Relaxed structures from a DFT study of an interstitial O2 molecule in amorphous In-Ga-Zn oxide (In:Ga:Zn = 1:2:1)

They can include metastable forms and reference structures, such as a clean host or a free molecule. Learned potentials proposed many of the starting structures, and made any amorphous part.

A periodic cell (Ga36In18O101Zn18, net moment 2 μB), relaxed in r2SCAN:
173
Lattice="12.8631 0 0 0 12.8631 0 0 0 12.8631" pbc="T T T"
Ga 9.695 11.436 0.007
In 4.03 1.194 0.236
O 3.523 4.933 0.207
O 5.222 12.348 0.151
Ga 1.966 5.965 0.259
O 9.838 5.095 0.397
In 3.149 9.641 0.436
O 12.538 9.789 0.413
O 7.158 9.872 0.449
O 6.754 4.995 0.586
O 12 7.16 0.594
O 2.048 7.799 0.556
Zn 0.228 1.81 0.667
O 8.269 7.368 0.73
O 12.038 3.798 0.821
O 2.193 2.181 0.921
Ga 10.267 2.906 0.902
O 4.855 2.793 1.335
Ga 6.704 3.199 1.253
In 6.312 8.243 1.345
Ga 0.43 8.396 1.294
O 0.229 12.523 1.461
O 11.34 1.546 1.613
O 8.499 2.672 1.608
Ga 3.062 3.671 1.619
O 1.571 5.002 1.833
In 10.249 6.887 1.753
Ga 5.038 11.598 1.818
O 9.824 11.888 1.821
O 4.762 9.729 1.969
O 3.478 12.73 2.014
O 2.024 10.252 2.109
O 3.997 6.708 2.232
Ga 12.732 4.495 2.388
Ga 1.745 12.024 2.383
Ga 11.439 12.712 2.438
O 4.329 5.672 2.76
O 10.256 8.697 2.853
O 6.248 12.292 2.931
O 11.619 5.763 3.144
O 0.351 8.347 3.099
O 6.422 7.379 3.221
In 8.242 11.718 3.23
O 6.656 3.698 3.324
O 8.965 6.265 3.275
Zn 3.047 1.324 3.441
Zn 8.42 2.443 3.548
O 3.237 3.298 3.5
Zn 7.151 5.582 3.495
Ga 11.701 9.354 3.749
O 1.512 0.271 3.802
O 0.164 3.306 3.769
Zn 8.583 8.268 3.76
Zn 2.025 9.228 3.79
O 11.971 11.174 3.846
O 7.308 9.824 3.863
O 11.18 0.66 4.109
O 10.043 3.403 4.082
In 5.285 9.047 4.176
O 8.223 0.719 4.271
O 3.453 8.055 4.286
Ga 9.991 5.218 4.426
Ga 11.56 2.413 4.456
In 5.081 3.305 4.643
Zn 12.724 6.67 4.624
Zn 1.788 3.988 4.703
Zn 5.389 12.353 4.678
O 4.414 1.195 4.902
O 4.269 10.782 4.923
O 9.419 11.009 4.924
O 1.576 5.868 5.118
Zn 0.743 12.172 5.185
O 12.088 8.425 5.34
O 1.601 10.323 5.349
Ga 10.78 12.139 5.308
O 8.224 5.176 5.415
O 4.488 5.365 5.526
Ga 3.171 6.712 5.475
O 11.132 5.731 5.771
O 8.98 8.239 5.795
In 7.856 10.063 5.959
O 6.749 11.953 6.036
Ga 8.018 0.603 6.114
O 6.224 8.34 6.072
O 2.106 2.69 6.196
O 11.87 2.323 6.279
O 7.251 2.348 6.351
Ga 3.088 10.905 6.425
Ga 3.415 1.382 6.52
In 7.624 6.801 6.549
Zn 10.71 7.95 6.635
Zn 0.282 9.704 6.594
O 12.211 12.193 6.558
O 2.328 12.675 6.635
O 9.791 0.344 6.66
O 4.734 3.026 6.759
Zn 8.2 3.911 6.895
O 3.434 7.65 7.123
Ga 0.602 2.737 7.2
Ga 4.774 4.82 7.281
Ga 11.434 0.909 7.48
Ga 11.175 5.013 7.474
O 6.544 5.221 7.681
O 4.502 10.694 7.689
Ga 6.058 1.935 7.777
O 12.838 4.313 7.84
In 5.188 8.772 7.798
O 11.721 9.338 7.764
O 4.582 0.691 7.898
O 1.695 10.465 7.945
O 7.268 0.43 8.033
O 7.217 10.165 7.998
Ga 6.077 11.788 7.966
O 9.701 4.06 8.06
O 10.999 6.724 8.234
Ga 1.146 12.366 8.227
O 0.394 1.247 8.253
O 8.285 7.095 8.489
O 3.698 5.296 8.673
Ga 2.826 6.943 8.727
O 1.079 6.591 8.923
Zn 8.934 0.356 9.02
Zn 12.494 7.791 9.016
O 9.669 11.441 9.099
O 10.67 1.344 9.152
Ga 11.352 10.469 9.19
O 5.694 2.863 9.295
Ga 8.496 10.048 9.352
O 12.568 11.858 9.412
O 5.578 7.635 9.477
Ga 9.737 7.191 9.631
O 2.403 12.506 9.646
Ga 4.162 0.198 9.733
In 6.907 6.007 9.667
O 2.124 3.176 9.759
In 0.737 4.69 9.784
O 9.995 9.04 9.759
Zn 3.958 3.668 9.934
O 5.644 12.006 9.866
In 9.898 3.203 10.033
O 3.079 8.311 10.011
In 1.888 10.131 10.01
O 8.17 1.845 10.177
O 12.726 9.325 10.263
Zn 11.707 0.491 10.54
O 11.689 4.105 10.494
Zn 1.794 1.488 10.605
Ga 6.791 3.157 10.733
O 7.394 9.689 10.732
O 8.144 4.508 10.78
O 5.475 4.752 10.888
O 11.068 6.894 10.904
O 3.832 1.474 11.048
Ga 4.726 8.277 10.957
O 8.261 7.061 11.109
O 0.375 0.908 11.729
O 0.927 5.544 11.723
In 6.337 11.189 11.74
O 4.588 9.853 11.798
O 11.106 11.969 11.834
In 11.482 8.7 11.851
Ga 8.352 1.301 12.002
O 2.027 10.82 11.95
O 9.941 2.241 12.063
In 11.725 5.329 12.182
Ga 8.211 8.736 12.169
O 8.219 12.36 12.182
O 6.785 2.273 12.387
In 0.204 11.654 12.418
Ga 8.287 5.713 12.482
O 5.241 7.288 12.495
O 9.771 9.618 12.538
Ga 5.184 5.439 12.554

A periodic cell (Ga36In18O101Zn18, net moment 2 μB), relaxed in HSE06:
173
Lattice="12.8631 0 0 0 12.8631 0 0 0 12.8631" pbc="T T T"
Ga 9.69 11.445 0.004
In 4.059 1.191 0.238
O 3.52 4.943 0.225
O 5.241 12.348 0.151
Ga 1.948 5.952 0.259
O 9.827 5.171 0.382
In 3.136 9.628 0.427
O 12.538 9.778 0.411
O 7.137 9.874 0.433
O 2.029 7.789 0.54
O 6.748 5.001 0.569
O 11.978 7.166 0.596
Zn 0.241 1.766 0.663
O 8.243 7.39 0.727
O 11.976 3.8 0.836
O 2.209 2.162 0.902
Ga 10.27 2.846 0.908
Ga 6.713 3.213 1.239
O 4.866 2.793 1.323
In 6.302 8.251 1.334
Ga 0.418 8.38 1.287
O 0.242 12.5 1.462
O 11.355 1.503 1.593
O 8.505 2.705 1.624
Ga 3.051 3.655 1.603
O 1.544 4.971 1.815
In 10.23 6.887 1.753
Ga 5.051 11.585 1.808
O 9.812 11.885 1.822
O 4.759 9.728 1.954
O 3.497 12.727 2.003
O 2.048 10.257 2.1
O 3.933 6.737 2.198
Ga 12.703 4.488 2.386
Ga 1.767 12.022 2.373
Ga 11.445 12.683 2.444
O 4.208 5.755 2.806
O 10.282 8.694 2.844
O 6.259 12.264 2.927
O 11.609 5.766 3.146
O 0.367 8.36 3.09
O 6.364 7.379 3.193
In 8.246 11.73 3.241
O 6.635 3.72 3.336
O 8.965 6.295 3.296
Zn 3.065 1.31 3.436
O 3.233 3.293 3.481
Zn 7.148 5.608 3.509
Zn 8.405 2.463 3.563
Ga 11.723 9.354 3.738
O 1.53 0.256 3.795
O 0.142 3.307 3.769
Zn 8.633 8.299 3.787
Zn 2.043 9.236 3.785
O 11.955 11.176 3.833
O 7.319 9.812 3.876
O 11.173 0.664 4.1
O 10.036 3.413 4.106
In 5.295 9.038 4.177
O 8.209 0.73 4.275
O 3.462 8.072 4.326
Ga 9.992 5.23 4.433
Ga 11.547 2.413 4.467
In 5.055 3.32 4.629
Zn 12.719 6.663 4.63
Zn 1.779 3.978 4.691
Zn 5.404 12.355 4.675
O 4.419 1.204 4.899
O 4.29 10.778 4.917
O 9.405 11.032 4.927
O 1.578 5.864 5.109
Zn 0.758 12.178 5.192
O 12.098 8.432 5.331
Ga 10.776 12.149 5.302
O 8.229 5.206 5.429
O 1.615 10.332 5.352
O 4.473 5.356 5.528
Ga 3.167 6.708 5.479
O 11.138 5.725 5.777
O 8.988 8.262 5.821
In 7.853 10.075 5.96
O 6.758 11.96 6.04
Ga 8.022 0.604 6.118
O 6.228 8.333 6.083
O 2.113 2.694 6.205
O 11.88 2.311 6.279
O 7.284 2.341 6.397
Ga 3.107 10.915 6.41
Ga 3.427 1.388 6.518
O 12.203 12.192 6.538
In 7.639 6.821 6.564
Zn 10.731 7.962 6.644
Zn 0.306 9.697 6.599
O 2.345 12.675 6.636
O 9.792 0.346 6.668
O 4.76 3.027 6.74
Zn 8.201 3.932 6.903
O 3.42 7.627 7.137
Ga 0.604 2.732 7.199
Ga 4.788 4.816 7.274
Ga 11.448 0.898 7.479
Ga 11.18 5.013 7.48
O 6.543 5.243 7.683
O 4.521 10.679 7.667
Ga 6.066 1.928 7.789
In 5.161 8.752 7.781
O 11.756 9.316 7.773
O 4.577 0.71 7.906
O 12.831 4.293 7.861
O 7.259 0.413 8.048
O 7.244 10.173 7.99
O 1.716 10.47 7.955
Ga 6.092 11.768 7.972
O 9.715 4.054 8.062
O 0.405 1.233 8.235
O 10.991 6.718 8.236
Ga 1.172 12.363 8.237
O 8.288 7.074 8.497
O 3.708 5.288 8.662
Ga 2.815 6.916 8.736
Zn 8.953 0.36 8.987
O 1.077 6.56 8.963
Zn 12.478 7.752 9.07
O 9.692 11.442 9.103
O 10.688 1.343 9.151
Ga 11.363 10.455 9.178
O 5.7 2.872 9.295
Ga 8.507 10.064 9.352
O 12.576 11.843 9.39
O 5.58 7.658 9.472
Ga 9.734 7.198 9.634
Ga 4.167 0.192 9.73
In 6.899 6.022 9.665
O 9.994 9.042 9.737
O 2.411 12.513 9.651
O 2.121 3.183 9.808
In 0.716 4.664 9.81
Zn 3.959 3.677 9.925
O 5.632 11.986 9.861
In 9.899 3.2 10.025
O 3.071 8.296 10.008
In 1.866 10.101 10.007
O 8.179 1.864 10.159
O 12.715 9.323 10.275
Zn 11.72 0.458 10.529
O 11.662 4.121 10.506
Zn 1.821 1.473 10.628
Ga 6.799 3.18 10.725
O 7.407 9.713 10.729
O 8.138 4.531 10.766
O 5.474 4.768 10.885
O 11.086 6.917 10.891
Ga 4.715 8.277 10.951
O 3.849 1.448 11.061
O 8.258 7.08 11.105
O 0.385 0.88 11.727
O 0.895 5.516 11.745
In 6.327 11.183 11.733
O 4.576 9.845 11.8
O 11.116 11.964 11.849
In 11.471 8.708 11.861
O 2.007 10.786 11.934
Ga 8.341 1.299 11.969
O 9.918 2.244 12.063
In 11.696 5.337 12.188
Ga 8.203 8.751 12.166
O 8.22 12.364 12.17
O 6.801 2.291 12.375
In 0.206 11.638 12.426
Ga 5.176 5.445 12.55
Ga 8.273 5.741 12.474
O 5.232 7.29 12.486
O 9.764 9.629 12.525

A periodic cell (Ga36In18O101Zn18, charge -1, net moment 1 μB), relaxed in r2SCAN:
173
Lattice="12.8631 0 0 0 12.8631 0 0 0 12.8631" pbc="T T T"
O 5.186 12.38 0.124
In 3.99 1.242 0.248
Ga 1.945 5.958 0.182
O 9.807 5.109 0.349
In 3.118 9.641 0.403
O 7.041 9.821 0.433
O 12.493 9.801 0.394
O 6.731 4.988 0.504
O 2.025 7.797 0.517
O 11.935 7.191 0.562
Zn 0.254 1.842 0.69
O 8.212 7.361 0.713
O 12.018 3.821 0.784
Ga 10.255 2.911 0.869
O 2.203 2.234 1.035
Ga 6.696 3.229 1.215
O 4.856 2.825 1.333
In 6.203 8.148 1.329
Ga 0.401 8.396 1.255
O 0.205 12.533 1.448
O 11.336 1.568 1.601
O 8.486 2.69 1.582
Ga 3.129 3.813 1.638
O 4.619 6.385 1.604
In 10.2 6.894 1.735
O 1.551 5.061 1.786
Ga 5.01 11.61 1.784
O 9.788 11.916 1.801
O 4.718 9.744 1.935
O 3.441 12.726 1.985
O 1.979 10.247 2.071
Ga 12.726 4.524 2.347
Ga 1.721 12.016 2.366
Ga 11.413 12.727 2.419
O 4.256 5.521 2.526
O 10.184 8.698 2.854
O 6.207 12.342 2.891
O 11.605 5.778 3.11
O 0.299 8.361 3.063
O 8.945 6.211 3.229
In 8.201 11.761 3.216
O 6.647 3.712 3.317
O 6.54 7.454 3.291
Zn 2.965 1.38 3.362
Zn 8.379 2.48 3.528
O 3.193 3.322 3.515
Zn 7.11 5.595 3.513
O 0.136 3.323 3.731
Zn 8.478 8.274 3.715
Zn 1.998 9.213 3.748
Ga 11.647 9.361 3.72
O 1.484 0.265 3.782
O 11.93 11.182 3.822
O 7.252 9.913 3.86
O 11.158 0.676 4.09
O 10.012 3.409 4.081
O 3.452 8.028 4.133
In 5.254 9.075 4.129
O 8.195 0.754 4.257
Ga 11.537 2.432 4.428
Ga 9.966 5.223 4.407
In 5.034 3.338 4.599
Zn 12.694 6.685 4.589
Zn 5.341 12.383 4.639
Zn 1.746 4.006 4.686
O 4.358 1.215 4.856
O 4.228 10.799 4.891
O 9.384 11.044 4.912
O 1.55 5.888 5.077
Zn 0.687 12.166 5.148
Ga 3.175 6.711 5.345
O 12.05 8.439 5.314
O 1.567 10.319 5.31
Ga 10.737 12.171 5.298
O 8.2 5.212 5.413
O 4.49 5.382 5.496
O 11.119 5.735 5.737
O 8.931 8.266 5.764
In 7.814 10.098 5.936
O 6.182 8.378 6.037
O 6.697 11.998 6.012
Ga 7.973 0.637 6.1
O 2.07 2.717 6.184
O 11.847 2.339 6.253
O 7.217 2.378 6.349
Ga 3.041 10.939 6.382
Ga 3.382 1.404 6.478
In 7.571 6.836 6.532
O 12.172 12.222 6.539
O 9.752 0.38 6.649
Zn 10.661 7.986 6.605
Zn 0.251 9.701 6.568
O 2.281 12.7 6.603
O 4.697 3.044 6.729
Zn 8.15 3.95 6.892
O 3.372 7.671 7.013
Ga 0.569 2.762 7.184
Ga 4.738 4.836 7.256
Ga 11.138 5.04 7.447
Ga 11.401 0.938 7.466
O 6.507 5.236 7.669
In 5.095 8.804 7.719
O 11.675 9.37 7.734
O 4.449 10.736 7.655
Ga 6.01 1.965 7.767
O 12.799 4.336 7.821
O 4.537 0.714 7.877
O 1.645 10.493 7.91
Ga 6.031 11.821 7.942
O 7.225 0.458 8.018
O 9.676 4.071 8.031
O 7.184 10.212 7.971
O 0.362 1.277 8.242
O 10.945 6.754 8.193
Ga 1.107 12.393 8.199
O 8.24 7.108 8.468
O 3.656 5.34 8.633
Ga 2.766 6.976 8.626
O 1.027 6.623 8.865
Zn 8.898 0.386 8.993
Zn 12.431 7.806 9.024
O 10.641 1.368 9.139
O 9.63 11.473 9.091
Ga 11.314 10.499 9.164
O 5.634 2.875 9.293
Ga 8.449 10.082 9.335
O 5.552 7.685 9.372
O 12.525 11.893 9.388
Ga 9.688 7.221 9.606
O 2.364 12.524 9.62
Ga 4.122 0.229 9.722
In 6.848 6.047 9.662
O 9.951 9.071 9.731
O 2.096 3.218 9.753
In 0.699 4.726 9.758
O 5.601 12.031 9.844
O 3.053 8.36 9.892
In 9.856 3.228 10.01
Zn 3.918 3.755 9.97
In 1.85 10.163 9.979
O 8.132 1.87 10.15
O 12.678 9.363 10.241
Zn 11.678 0.525 10.538
O 11.649 4.128 10.466
Zn 1.76 1.523 10.588
Ga 6.743 3.2 10.72
O 8.121 4.529 10.737
O 7.349 9.709 10.713
O 11.063 6.936 10.841
Ga 4.7 8.332 10.849
O 5.456 4.788 10.882
O 3.773 1.479 11.056
O 8.252 7.084 11.082
O 0.353 0.938 11.732
O 0.846 5.637 11.661
O 4.503 9.893 11.716
In 6.278 11.192 11.724
In 11.42 8.736 11.829
O 11.071 11.986 11.819
O 1.975 10.825 11.927
Ga 8.312 1.312 11.965
O 9.915 2.233 12.036
In 11.674 5.362 12.148
Ga 8.134 8.74 12.171
O 8.174 12.369 12.167
O 5.321 7.325 12.284
O 6.757 2.285 12.359
Ga 8.244 5.721 12.447
In 0.169 11.671 12.406
O 9.7 9.636 12.527
Ga 5.086 5.5 12.581
O 3.393 4.809 12.794
Ga 9.655 11.457 12.851

A periodic cell (Ga36In18O101Zn18, charge -1, net moment 1 μB), relaxed in HSE06:
173
Lattice="12.8631 0 0 0 12.8631 0 0 0 12.8631" pbc="T T T"
O 5.204 12.382 0.125
In 4.017 1.239 0.25
Ga 1.923 5.945 0.187
O 9.794 5.201 0.332
In 3.108 9.623 0.394
O 7.024 9.835 0.418
O 12.498 9.789 0.39
O 6.732 4.989 0.483
O 2.013 7.783 0.52
O 11.917 7.198 0.566
Zn 0.273 1.79 0.69
O 8.176 7.389 0.708
O 11.946 3.821 0.804
Ga 10.261 2.839 0.879
O 2.22 2.219 1.012
Ga 6.707 3.239 1.196
O 4.868 2.829 1.319
In 6.197 8.167 1.319
Ga 0.389 8.38 1.251
O 0.222 12.507 1.448
O 11.356 1.517 1.582
O 8.494 2.716 1.597
Ga 3.117 3.801 1.623
O 4.637 6.354 1.618
In 10.182 6.895 1.733
O 1.52 5.026 1.77
Ga 5.026 11.598 1.774
O 9.777 11.913 1.804
O 4.719 9.741 1.924
O 3.461 12.722 1.975
O 2.005 10.248 2.062
Ga 12.694 4.514 2.345
Ga 1.746 12.011 2.356
Ga 11.423 12.691 2.429
O 4.204 5.532 2.515
O 10.189 8.692 2.849
O 6.217 12.324 2.886
O 11.597 5.782 3.113
O 0.304 8.377 3.055
O 8.947 6.223 3.24
In 8.204 11.776 3.229
O 6.63 3.728 3.332
O 6.534 7.477 3.275
Zn 2.987 1.36 3.362
Zn 8.363 2.501 3.544
O 3.187 3.31 3.499
Zn 7.115 5.613 3.526
O 0.113 3.323 3.731
Zn 8.482 8.288 3.722
Zn 2.008 9.219 3.742
Ga 11.65 9.359 3.71
O 1.501 0.247 3.774
O 11.912 11.182 3.805
O 7.256 9.924 3.878
O 11.155 0.679 4.083
O 10.007 3.416 4.104
In 5.266 9.076 4.134
O 3.464 8.043 4.16
O 8.184 0.766 4.264
Ga 11.525 2.431 4.442
Ga 9.97 5.233 4.411
In 5.01 3.351 4.585
Zn 12.689 6.681 4.592
Zn 5.357 12.385 4.637
Zn 1.737 3.996 4.672
O 4.363 1.222 4.857
O 4.243 10.799 4.886
O 9.373 11.071 4.919
O 1.552 5.885 5.063
Zn 0.701 12.171 5.154
Ga 3.171 6.705 5.339
O 12.053 8.446 5.304
O 1.58 10.325 5.313
Ga 10.732 12.186 5.297
O 8.204 5.242 5.426
O 4.476 5.374 5.489
O 11.124 5.73 5.743
O 8.932 8.286 5.779
In 7.817 10.111 5.937
O 6.182 8.374 6.05
O 6.705 12.007 6.018
Ga 7.975 0.641 6.107
O 2.076 2.723 6.194
O 11.857 2.328 6.256
O 7.247 2.374 6.397
Ga 3.056 10.949 6.371
Ga 3.391 1.412 6.478
In 7.583 6.858 6.544
O 12.166 12.223 6.521
Zn 10.673 7.996 6.61
Zn 0.269 9.696 6.569
O 2.295 12.701 6.604
O 9.752 0.385 6.661
O 4.721 3.047 6.71
Zn 8.15 3.973 6.899
O 3.357 7.648 7.021
Ga 0.571 2.76 7.185
Ga 4.75 4.834 7.243
Ga 11.416 0.93 7.469
Ga 11.141 5.042 7.454
O 4.468 10.719 7.633
O 6.501 5.261 7.666
In 5.065 8.781 7.706
O 11.704 9.352 7.741
Ga 6.016 1.96 7.78
O 12.792 4.319 7.842
O 4.529 0.735 7.887
O 1.662 10.497 7.917
Ga 6.047 11.8 7.948
O 7.215 0.443 8.036
O 9.687 4.068 8.031
O 7.217 10.224 7.963
O 0.374 1.266 8.227
O 10.936 6.749 8.195
Ga 1.13 12.391 8.207
O 8.241 7.089 8.474
O 3.666 5.335 8.618
Ga 2.754 6.953 8.632
O 1.025 6.597 8.905
Zn 8.917 0.392 8.962
O 10.659 1.37 9.14
Zn 12.415 7.773 9.066
O 9.653 11.477 9.1
Ga 11.323 10.486 9.152
O 5.64 2.891 9.293
Ga 8.461 10.101 9.337
O 5.553 7.709 9.373
O 12.532 11.881 9.366
Ga 9.682 7.23 9.609
O 2.37 12.525 9.624
Ga 4.123 0.22 9.718
In 6.838 6.062 9.656
O 9.948 9.074 9.709
O 2.092 3.229 9.799
In 0.677 4.704 9.784
O 5.587 12.01 9.838
O 3.044 8.348 9.887
In 9.855 3.229 10.001
Zn 3.921 3.772 9.957
In 1.828 10.137 9.972
O 8.141 1.891 10.13
O 12.665 9.362 10.251
Zn 11.69 0.492 10.53
O 11.621 4.143 10.477
Zn 1.786 1.513 10.61
Ga 6.751 3.227 10.713
O 8.117 4.551 10.72
O 7.362 9.737 10.711
O 11.068 6.957 10.834
Ga 4.686 8.33 10.85
O 5.457 4.81 10.88
O 3.787 1.451 11.067
O 8.24 7.107 11.077
O 0.365 0.91 11.729
O 0.812 5.61 11.685
O 4.494 9.885 11.724
In 6.267 11.19 11.717
In 11.411 8.741 11.839
O 11.084 11.98 11.836
Ga 8.303 1.311 11.931
O 1.957 10.787 11.912
O 9.894 2.236 12.037
In 11.643 5.369 12.155
Ga 8.125 8.761 12.168
O 8.177 12.375 12.153
O 6.772 2.301 12.344
O 5.29 7.332 12.296
Ga 8.228 5.755 12.436
In 0.173 11.653 12.413
O 9.696 9.647 12.515
Ga 5.08 5.506 12.584
O 3.387 4.821 12.803
Ga 9.651 11.466 12.849

A periodic cell (Ga36In18O101Zn18, charge -2), relaxed in r2SCAN:
173
Lattice="12.8631 0 0 0 12.8631 0 0 0 12.8631" pbc="T T T"
Ga 9.627 11.48 0.013
In 3.923 1.216 0.243
Ga 1.992 5.976 0.185
O 5.225 12.42 0.215
O 9.825 5.05 0.313
O 12.454 9.831 0.432
O 6.738 4.97 0.507
O 1.972 7.819 0.53
In 3.089 9.641 0.491
O 6.995 9.769 0.506
Zn 0.254 1.975 0.615
O 11.895 7.213 0.568
O 12.088 3.865 0.703
Ga 10.224 3.05 0.779
O 8.236 7.328 0.754
O 2.187 2.253 1.036
Ga 6.68 3.208 1.202
O 4.852 2.783 1.303
Ga 0.367 8.424 1.291
In 6.116 8.083 1.392
O 8.49 2.671 1.511
O 4.499 6.473 1.529
O 0.109 12.539 1.527
O 11.298 1.716 1.551
Ga 3.179 3.808 1.65
O 1.568 5.048 1.768
In 10.206 6.86 1.771
Ga 4.969 11.602 1.84
O 9.756 11.938 1.837
O 4.672 9.75 1.982
O 3.356 12.675 1.982
O 1.892 10.211 2.154
Ga 11.291 0.059 2.305
Ga 12.762 4.481 2.328
Ga 1.623 11.98 2.439
O 4.235 5.44 2.545
O 10.224 8.625 2.958
O 6.126 12.278 3.022
O 11.601 5.691 3.095
O 0.303 8.26 3.097
O 8.937 6.118 3.22
O 6.688 3.617 3.284
In 8.153 11.734 3.271
Zn 3.005 1.27 3.393
O 6.544 7.391 3.35
Zn 8.404 2.445 3.456
O 3.276 3.201 3.524
Zn 7.074 5.517 3.53
O 0.117 3.197 3.657
Zn 8.472 8.222 3.732
Zn 2.003 9.116 3.811
O 1.504 0.185 3.894
Ga 11.694 9.203 3.881
O 7.262 9.858 3.895
O 3.483 7.927 4
O 11.194 0.587 4.071
O 10.015 3.327 4.112
Ga 3.377 6.14 4.147
O 8.191 0.748 4.233
In 5.269 8.963 4.244
O 12.027 10.966 4.207
Ga 9.975 5.149 4.405
Ga 11.54 2.357 4.457
In 5.151 3.155 4.642
Zn 12.784 6.502 4.591
Zn 1.726 3.707 4.659
O 1.685 5.64 4.691
Zn 5.257 12.197 4.776
O 4.354 1.085 4.946
O 9.365 11.067 4.943
O 4.26 10.581 5.112
O 4.682 5.326 5.235
Zn 0.802 11.966 5.266
Ga 10.83 12.065 5.319
O 8.231 5.174 5.421
O 12.148 8.188 5.415
O 1.615 10.114 5.422
O 11.175 5.592 5.72
O 8.978 8.235 5.773
In 7.857 10.075 5.971
Ga 7.967 0.646 6.075
O 6.273 8.379 6.118
O 6.736 11.976 6.054
O 2.048 2.557 6.204
O 11.891 2.312 6.28
O 7.12 2.392 6.253
Ga 3.292 1.19 6.507
In 7.617 6.803 6.54
O 9.745 0.39 6.644
Zn 10.671 7.926 6.642
Zn 0.269 9.521 6.632
O 12.194 12.264 6.641
O 4.651 3.13 6.73
Ga 3.054 10.457 6.652
O 2.266 12.497 6.688
Zn 8.126 3.904 6.876
Ga 4.717 4.968 7.064
O 3.4 8.411 7.204
Ga 0.596 2.728 7.267
Ga 11.395 0.928 7.482
Ga 11.143 4.997 7.456
O 6.479 5.283 7.634
Ga 5.92 2.047 7.741
O 11.605 9.388 7.727
O 12.84 4.347 7.802
O 4.49 0.772 7.934
In 5.337 8.946 7.861
O 4.519 10.841 7.854
O 7.204 0.565 7.995
O 9.658 4.04 8.011
O 7.241 10.261 8.03
O 1.56 10.386 8.034
Ga 6.069 11.905 8
O 10.926 6.713 8.211
Ga 1.085 12.328 8.235
O 0.431 1.283 8.37
O 3.655 5.589 8.412
O 8.221 7.134 8.495
Ga 2.787 7.265 8.508
O 1.053 6.748 8.708
Zn 8.891 0.439 8.96
O 10.653 1.4 9.138
Zn 12.404 7.819 9.075
Ga 11.313 10.514 9.171
O 9.632 11.529 9.167
O 5.623 2.965 9.282
Ga 8.465 10.14 9.432
O 12.495 11.909 9.445
O 5.547 7.733 9.476
Ga 9.67 7.241 9.631
O 2.155 3.348 9.707
In 0.764 4.876 9.694
In 6.811 6.076 9.67
O 2.362 12.404 9.658
Ga 4.093 0.172 9.753
Zn 3.949 3.978 9.836
O 9.948 9.095 9.763
O 5.681 12.139 9.926
In 9.87 3.264 10.007
O 8.132 1.905 10.133
O 2.954 8.307 10.111
In 1.861 10.162 10.102
O 12.65 9.388 10.275
O 11.678 4.213 10.398
Zn 1.744 1.622 10.52
Zn 11.671 0.554 10.554
Ga 6.729 3.232 10.71
O 8.113 4.557 10.731
O 11.095 6.985 10.824
O 7.348 9.739 10.782
O 5.437 4.868 10.892
Ga 4.639 8.343 10.932
O 3.692 1.421 11.062
O 8.277 7.102 11.112
O 0.894 5.727 11.624
O 0.367 0.993 11.722
O 4.465 9.934 11.77
In 6.255 11.202 11.795
Ga 8.313 1.339 11.945
In 11.388 8.776 11.859
O 11.057 12.071 11.905
O 9.934 2.258 11.983
O 1.955 10.867 12.048
In 11.728 5.413 12.111
Ga 8.099 8.727 12.243
O 8.159 12.4 12.203
O 6.753 2.301 12.327
O 5.38 7.347 12.295
Ga 8.238 5.716 12.457
In 0.149 11.722 12.458
O 9.662 9.665 12.562
Ga 5.072 5.538 12.664
O 3.393 4.776 12.769
